Relaxed structures from a DFT study of In on Si's site next to interstitial O in Si (Fd-3m)

They can include metastable forms, forms that only their symmetry keeps from distorting, and reference structures, such as a clean host or a free molecule. Many lattices were held, and may come from another functional. Learned potentials proposed many of the starting structures, and made any amorphous part.

A supercell with the defect (1 In, 1 O and 215 Si atoms, net moment 1 μB), relaxed in r2SCAN:
217
Lattice="16.3327 0 0 0 0 16.3327 0 -16.3327 0" pbc="T T T"
Si 0.682 -15.652 0.687
Si 11.566 -15.65 0.678
Si 6.137 -15.647 0.686
Si 3.406 -12.925 0.683
Si 8.843 -12.924 0.67
Si 14.289 -12.928 0.678
Si 0.681 -10.214 0.682
Si 6.123 -10.207 0.681
Si 11.565 -10.202 0.671
Si 3.403 -7.49 0.689
Si 8.845 -7.485 0.681
Si 14.286 -7.497 0.689
Si 0.682 -4.775 0.697
Si 6.126 -4.768 0.688
Si 11.562 -4.768 0.685
Si 3.412 -2.046 0.697
Si 8.852 -2.043 0.683
Si 14.287 -2.045 0.688
Si 4.767 -14.288 2.038
Si 10.2 -14.284 2.028
Si 15.651 -14.286 2.04
Si 2.046 -11.559 2.036
Si 7.485 -11.566 2.039
Si 12.927 -11.558 2.028
Si 4.764 -8.847 2.047
Si 10.207 -8.844 2.039
Si 15.653 -8.849 2.03
Si 7.484 -6.126 2.047
Si 12.927 -6.127 2.04
Si 10.198 -3.407 2.038
Si 15.65 -3.405 2.046
Si 2.044 -0.681 2.046
Si 7.489 -0.681 2.028
Si 12.925 -0.677 2.04
Si 2.044 -6.13 2.054
Si 4.768 -3.408 2.055
Si 3.406 -15.647 3.397
Si 8.824 -15.64 3.379
Si 14.285 -15.646 3.399
Si 0.681 -12.91 3.383
Si 6.119 -12.923 3.401
Si 11.555 -12.914 3.381
Si 3.4 -10.203 3.408
Si 8.84 -10.201 3.399
Si 14.282 -10.185 3.381
Si 0.679 -7.503 3.396
Si 6.117 -7.482 3.408
Si 11.562 -7.48 3.403
Si 3.394 -4.758 3.418
Si 8.84 -4.763 3.408
Si 14.283 -4.766 3.401
Si 0.676 -2.038 3.404
Si 6.142 -2.04 3.392
Si 11.546 -2.039 3.383
Si 2.04 -14.264 4.734
Si 12.913 -14.271 4.734
Si 15.652 -11.526 4.72
Si 15.649 -6.145 4.742
Si 12.902 -3.397 4.736
Si 4.787 -0.678 4.738
Si 10.164 -0.677 4.721
Si 7.48 -14.283 4.757
Si 4.76 -11.563 4.764
Si 10.202 -11.559 4.756
Si 2.041 -8.844 4.772
Si 7.48 -8.84 4.763
Si 12.926 -8.838 4.759
Si 4.756 -6.12 4.773
Si 10.203 -6.12 4.766
Si 2.03 -3.391 4.777
Si 7.482 -3.402 4.771
Si 15.647 -0.674 4.76
Si 11.493 -15.621 6.049
Si 14.263 -12.855 6.05
Si 0.674 -15.604 6.083
Si 6.126 -15.647 6.12
Si 3.402 -12.928 6.123
Si 8.832 -12.912 6.116
Si 0.676 -10.207 6.127
Si 6.116 -10.198 6.123
Si 11.555 -10.191 6.117
Si 3.391 -7.473 6.137
Si 8.836 -7.478 6.125
Si 14.285 -7.484 6.126
Si 0.648 -4.777 6.103
Si 6.11 -4.755 6.135
Si 11.567 -4.763 6.125
Si 3.42 -2.01 6.098
Si 8.845 -2.039 6.126
Si 14.242 -2.032 6.083
Si 15.63 -14.186 7.376
Si 15.52 -3.479 7.404
Si 12.826 -0.654 7.376
Si 2.126 -0.549 7.397
Si 4.793 -14.261 7.485
Si 10.185 -14.275 7.471
Si 2.04 -11.573 7.488
Si 7.484 -11.549 7.481
Si 12.918 -11.545 7.471
Si 4.756 -8.841 7.489
Si 10.19 -8.844 7.483
Si 15.65 -8.844 7.485
Si 12.9 -6.15 7.493
Si 2.022 -6.108 7.494
Si 7.479 -6.118 7.488
Si 4.748 -3.385 7.492
Si 10.213 -3.399 7.489
Si 7.484 -0.677 7.484
Si 14.122 -15.481 8.595
Si 3.445 -15.619 8.836
Si 8.844 -15.647 8.843
Si 0.662 -12.934 8.841
Si 6.142 -12.91 8.844
Si 11.543 -12.902 8.826
Si 3.401 -10.21 8.848
Si 8.842 -10.202 8.843
Si 14.287 -10.205 8.844
Si 6.138 -7.501 8.848
Si 11.548 -7.503 8.849
Si 8.847 -4.762 8.847
Si 14.259 -4.802 8.842
In 0.841 -2.197 8.783
Si 6.127 -2.041 8.85
Si 11.575 -2.022 8.84
Si 0.679 -7.488 8.852
Si 3.431 -4.792 8.861
O 15.145 -0.181 9.339
Si 2.042 -14.301 10.196
Si 7.487 -14.287 10.206
Si 12.899 -14.258 10.181
Si 4.766 -11.569 10.207
Si 10.198 -11.556 10.201
Si 15.652 -11.565 10.204
Si 7.492 -8.853 10.211
Si 2.043 -8.85 10.21
Si 12.928 -8.848 10.208
Si 4.79 -6.152 10.217
Si 10.207 -6.125 10.209
Si 15.655 -6.127 10.211
Si 7.488 -3.405 10.209
Si 12.941 -3.4 10.2
Si 4.767 -0.683 10.209
Si 10.205 -0.678 10.202
Si 2.195 -3.554 10.424
Si 15.847 -0.88 10.625
Si 6.127 -15.654 11.569
Si 11.583 -15.662 11.555
Si 3.398 -12.934 11.564
Si 8.856 -12.936 11.566
Si 14.302 -12.943 11.555
Si 0.68 -10.21 11.57
Si 6.13 -10.215 11.57
Si 11.575 -10.217 11.568
Si 3.409 -7.5 11.576
Si 8.853 -7.492 11.571
Si 14.292 -7.489 11.571
Si 0.687 -4.835 11.641
Si 6.139 -4.774 11.577
Si 11.572 -4.758 11.564
Si 3.479 -2.051 11.643
Si 8.849 -2.042 11.568
Si 0.798 -15.632 11.705
Si 14.27 -2.158 11.711
Si 4.765 -14.294 12.929
Si 10.223 -14.3 12.923
Si 2.044 -11.571 12.929
Si 7.495 -11.574 12.927
Si 12.941 -11.582 12.924
Si 4.773 -8.858 12.933
Si 10.216 -8.853 12.928
Si 15.654 -8.851 12.933
Si 7.496 -6.136 12.934
Si 12.933 -6.124 12.929
Si 10.208 -3.404 12.929
Si 7.491 -0.682 12.932
Si 15.654 -14.286 12.956
Si 2.053 -6.177 12.979
Si 15.675 -3.479 13.023
Si 4.819 -3.417 12.981
Si 2.117 -0.705 13.021
Si 12.92 -0.686 12.957
Si 8.854 -15.653 14.286
Si 14.296 -15.661 14.303
Si 3.448 -15.649 14.343
Si 0.686 -12.923 14.303
Si 6.128 -12.93 14.285
Si 11.574 -12.934 14.286
Si 3.407 -10.215 14.293
Si 8.849 -10.209 14.287
Si 14.292 -10.214 14.288
Si 0.682 -7.52 14.323
Si 6.128 -7.492 14.294
Si 11.57 -7.488 14.287
Si 3.413 -4.776 14.306
Si 8.852 -4.77 14.293
Si 14.286 -4.81 14.344
Si 0.697 -2.059 14.331
Si 6.161 -2.046 14.323
Si 11.557 -2.047 14.305
Si 7.489 -14.291 15.644
Si 4.769 -11.572 15.65
Si 10.211 -11.568 15.644
Si 12.932 -8.848 15.645
Si 2.046 -14.29 15.663
Si 12.93 -14.291 15.652
Si 15.652 -11.567 15.656
Si 2.049 -8.866 15.667
Si 7.489 -8.85 15.653
Si 15.659 -6.154 15.682
Si 4.771 -6.135 15.663
Si 10.211 -6.129 15.651
Si 2.058 -3.42 15.679
Si 7.505 -3.413 15.669
Si 12.926 -3.408 15.663
Si 4.793 -0.689 15.682
Si 10.204 -0.681 15.657
Si 15.656 -0.687 15.666

A supercell with the defect (1 In, 1 O and 63 Si atoms, net moment 1 μB), relaxed in r2SCAN:
65
Lattice="10.8884 0 0 0 0 10.8885 0 -10.8885 0" pbc="T T T"
Si 0.691 -10.219 0.671
Si 3.418 -7.499 0.67
Si 8.848 -7.489 0.674
Si 0.691 -4.767 0.675
Si 6.121 -4.817 0.741
Si 8.917 -2.05 0.75
Si 6.226 -10.187 0.789
Si 3.371 -2.145 0.811
Si 10.215 -8.853 2.029
Si 2.054 -6.134 2.027
Si 4.763 -8.846 2.059
Si 7.495 -6.154 2.069
Si 4.778 -3.458 2.117
Si 10.252 -3.416 2.078
Si 2.034 -0.682 2.064
Si 7.54 -0.702 2.109
Si 3.4 -10.211 3.411
Si 8.864 -10.196 3.422
Si 0.669 -7.475 3.387
Si 6.134 -7.499 3.409
Si 3.39 -4.79 3.423
Si 8.841 -4.76 3.417
Si 0.693 -2.045 3.415
Si 6.127 -2.05 3.436
Si 2.029 -8.829 4.744
Si 4.768 -6.127 4.734
Si 10.208 -0.688 4.73
Si 7.487 -8.832 4.763
Si 10.2 -6.119 4.77
Si 2.031 -3.406 4.76
Si 7.487 -3.4 4.795
Si 4.761 -0.677 4.775
Si 0.61 -10.174 6.066
Si 6.114 -10.165 6.101
Si 8.827 -7.465 6.138
Si 3.374 -7.426 6.074
Si 6.089 -4.775 6.115
Si 0.659 -4.748 6.136
Si 3.358 -2.033 6.101
Si 8.862 -2.009 6.115
Si 4.747 -8.745 7.393
Si 4.636 -3.468 7.42
Si 1.939 -0.652 7.385
Si 7.573 -0.548 7.398
Si 10.205 -8.814 7.483
Si 2.014 -6.119 7.484
Si 7.465 -6.105 7.501
Si 10.197 -3.378 7.501
Si 3.253 -10.057 8.603
Si 8.878 -10.176 8.838
Si 0.684 -7.487 8.833
Si 6.105 -7.484 8.847
Si 3.372 -4.791 8.845
In 6.307 -2.199 8.777
Si 0.685 -2.02 8.848
Si 8.873 -4.786 8.861
O 4.282 -0.253 9.269
Si 2.036 -8.837 10.192
Si 7.488 -8.847 10.193
Si 4.765 -6.118 10.207
Si 10.232 -6.141 10.202
Si 2.05 -3.397 10.201
Si 10.205 -0.678 10.207
Si 7.639 -3.55 10.416
Si 4.948 -0.893 10.607

A supercell with the defect (1 In, 1 O and 63 Si atoms, net moment 1 μB), relaxed in HSE06:
65
Lattice="10.8884 0 0 0 0 10.8885 0 -10.8885 0" pbc="T T T"
Si 0.691 -10.219 0.67
Si 3.416 -7.499 0.669
Si 8.85 -7.49 0.675
Si 0.691 -4.768 0.675
Si 6.119 -4.819 0.742
Si 8.916 -2.047 0.748
Si 6.235 -10.183 0.794
Si 3.369 -2.156 0.818
Si 10.217 -8.854 2.028
Si 2.054 -6.134 2.027
Si 4.764 -8.846 2.057
Si 7.496 -6.155 2.067
Si 4.779 -3.463 2.122
Si 10.251 -3.415 2.075
Si 2.035 -0.683 2.063
Si 7.543 -0.702 2.111
Si 3.402 -10.213 3.41
Si 8.865 -10.195 3.424
Si 0.67 -7.476 3.388
Si 6.133 -7.499 3.407
Si 3.389 -4.794 3.426
Si 8.841 -4.76 3.416
Si 6.129 -2.051 3.437
Si 0.692 -2.046 3.412
Si 2.032 -8.831 4.742
Si 4.77 -6.131 4.735
Si 10.21 -0.688 4.729
Si 7.488 -8.83 4.76
Si 10.202 -6.118 4.768
Si 2.03 -3.406 4.758
Si 7.488 -3.401 4.795
Si 4.763 -0.678 4.773
Si 0.613 -10.174 6.065
Si 6.115 -10.164 6.097
Si 8.826 -7.462 6.137
Si 3.375 -7.429 6.075
Si 6.088 -4.776 6.114
Si 0.657 -4.748 6.136
Si 3.355 -2.034 6.097
Si 8.864 -2.009 6.113
Si 4.748 -8.749 7.395
Si 4.632 -3.471 7.415
Si 1.941 -0.653 7.384
Si 7.577 -0.542 7.392
Si 10.206 -8.812 7.48
Si 2.014 -6.119 7.482
Si 7.465 -6.102 7.501
Si 10.195 -3.379 7.501
Si 3.25 -10.058 8.607
Si 8.882 -10.175 8.836
Si 0.681 -7.484 8.831
Si 6.107 -7.484 8.846
Si 3.372 -4.794 8.845
In 6.305 -2.197 8.766
Si 0.685 -2.022 8.847
Si 8.869 -4.784 8.864
O 4.263 -0.246 9.303
Si 2.031 -8.832 10.19
Si 7.492 -8.846 10.191
Si 4.766 -6.119 10.205
Si 10.231 -6.14 10.201
Si 2.05 -3.4 10.2
Si 10.207 -0.679 10.205
Si 7.632 -3.544 10.417
Si 4.943 -0.887 10.625

A supercell with the defect (1 In, 1 O and 63 Si atoms, net moment 1 μB), relaxed in PBEsol:
65
Lattice="10.8884 0 0 0 0 10.8885 0 -10.8885 0" pbc="T T T"
Si 0.684 -10.218 0.675
Si 3.42 -7.494 0.673
Si 8.847 -7.483 0.673
Si 0.69 -4.765 0.673
Si 6.114 -4.815 0.743
Si 6.212 -10.185 0.769
Si 3.371 -2.139 0.812
Si 8.925 -2.048 0.759
Si 10.21 -8.849 2.03
Si 2.052 -6.129 2.027
Si 4.761 -8.843 2.059
Si 7.492 -6.151 2.069
Si 4.776 -3.453 2.119
Si 10.261 -3.416 2.087
Si 2.03 -0.678 2.065
Si 7.526 -0.701 2.097
Si 3.398 -10.209 3.41
Si 8.855 -10.196 3.415
Si 0.668 -7.471 3.387
Si 6.141 -7.503 3.412
Si 3.39 -4.79 3.423
Si 8.839 -4.756 3.417
Si 0.703 -2.047 3.422
Si 6.124 -2.046 3.436
Si 2.029 -8.826 4.745
Si 4.769 -6.128 4.732
Si 10.202 -0.69 4.719
Si 7.488 -8.837 4.769
Si 10.198 -6.116 4.771
Si 2.041 -3.406 4.77
Si 7.486 -3.395 4.797
Si 4.757 -0.674 4.775
Si 0.598 -10.169 6.055
Si 6.108 -10.166 6.105
Si 8.827 -7.463 6.141
Si 3.374 -7.422 6.076
Si 6.087 -4.768 6.116
Si 0.658 -4.746 6.139
Si 3.362 -2.026 6.112
Si 8.862 -2.006 6.115
Si 4.748 -8.74 7.398
Si 4.646 -3.455 7.436
Si 1.923 -0.648 7.379
Si 7.569 -0.549 7.4
Si 10.205 -8.813 7.485
Si 2.012 -6.117 7.487
Si 7.462 -6.1 7.499
Si 10.196 -3.374 7.502
Si 3.246 -10.057 8.598
Si 8.876 -10.174 8.838
Si 0.696 -7.499 8.835
Si 6.107 -7.478 8.848
Si 3.372 -4.786 8.847
In 6.349 -2.22 8.795
Si 8.883 -4.795 8.855
Si 0.683 -2.016 8.852
O 4.261 -0.312 9.22
Si 2.044 -8.845 10.203
Si 7.488 -8.841 10.192
Si 4.763 -6.113 10.205
Si 10.24 -6.148 10.198
Si 2.048 -3.393 10.204
Si 10.199 -0.676 10.207
Si 7.665 -3.573 10.432
Si 4.958 -0.918 10.577

A supercell with the defect (1 In, 1 O and 63 Si atoms, net moment 1 μB), relaxed in RPBE:
65
Lattice="10.8884 0 0 0 0 10.8885 0 -10.8885 0" pbc="T T T"
Si 0.687 -10.217 0.672
Si 3.417 -7.497 0.671
Si 8.847 -7.485 0.672
Si 0.69 -4.766 0.673
Si 6.111 -4.818 0.746
Si 6.223 -10.182 0.784
Si 3.367 -2.145 0.816
Si 8.923 -2.043 0.757
Si 10.212 -8.85 2.028
Si 2.052 -6.132 2.026
Si 4.761 -8.845 2.059
Si 7.493 -6.153 2.068
Si 4.775 -3.456 2.123
Si 10.256 -3.417 2.082
Si 2.031 -0.678 2.064
Si 7.534 -0.699 2.107
Si 3.399 -10.209 3.411
Si 8.861 -10.193 3.422
Si 0.667 -7.472 3.387
Si 6.137 -7.502 3.408
Si 3.387 -4.793 3.425
Si 8.838 -4.757 3.416
Si 0.699 -2.046 3.416
Si 6.126 -2.047 3.437
Si 2.028 -8.827 4.744
Si 4.77 -6.131 4.731
Si 10.208 -0.689 4.723
Si 7.488 -8.832 4.766
Si 10.198 -6.117 4.77
Si 2.034 -3.407 4.765
Si 7.486 -3.398 4.797
Si 4.759 -0.675 4.775
Si 0.604 -10.17 6.06
Si 6.11 -10.163 6.101
Si 8.826 -7.461 6.141
Si 3.372 -7.423 6.074
Si 6.087 -4.774 6.112
Si 0.655 -4.747 6.138
Si 3.357 -2.029 6.103
Si 8.864 -2.007 6.112
Si 4.747 -8.74 7.395
Si 4.635 -3.469 7.419
Si 1.93 -0.65 7.381
Si 7.579 -0.54 7.39
Si 10.204 -8.812 7.483
Si 2.011 -6.118 7.485
Si 7.462 -6.1 7.502
Si 10.195 -3.375 7.503
Si 3.25 -10.058 8.601
Si 8.878 -10.173 8.839
Si 0.689 -7.493 8.833
Si 6.106 -7.48 8.847
Si 3.37 -4.79 8.846
In 6.337 -2.219 8.776
Si 0.685 -2.018 8.849
Si 8.875 -4.787 8.86
O 4.285 -0.293 9.241
Si 2.039 -8.841 10.197
Si 7.487 -8.844 10.193
Si 4.762 -6.116 10.205
Si 10.236 -6.144 10.199
Si 2.049 -3.395 10.202
Si 10.203 -0.677 10.206
Si 7.656 -3.567 10.441
Si 4.963 -0.913 10.607
